Relaxed crystal structures

MgHgSi2As4 (I-4), relaxed in HSEsol:
{"group": "I-4", "cell": {"a": 5.847, "c": 10.802}, "sites": [["Mg", "2a", 0, 0, 0], ["Hg", "2c", 0, 0.5, 0.25], ["Si", "2b", 0, 0, 0.5], ["Si", "2d", 0, 0.5, 0.75], ["As", "8g", 0.2127, 0.2533, 0.623]]}
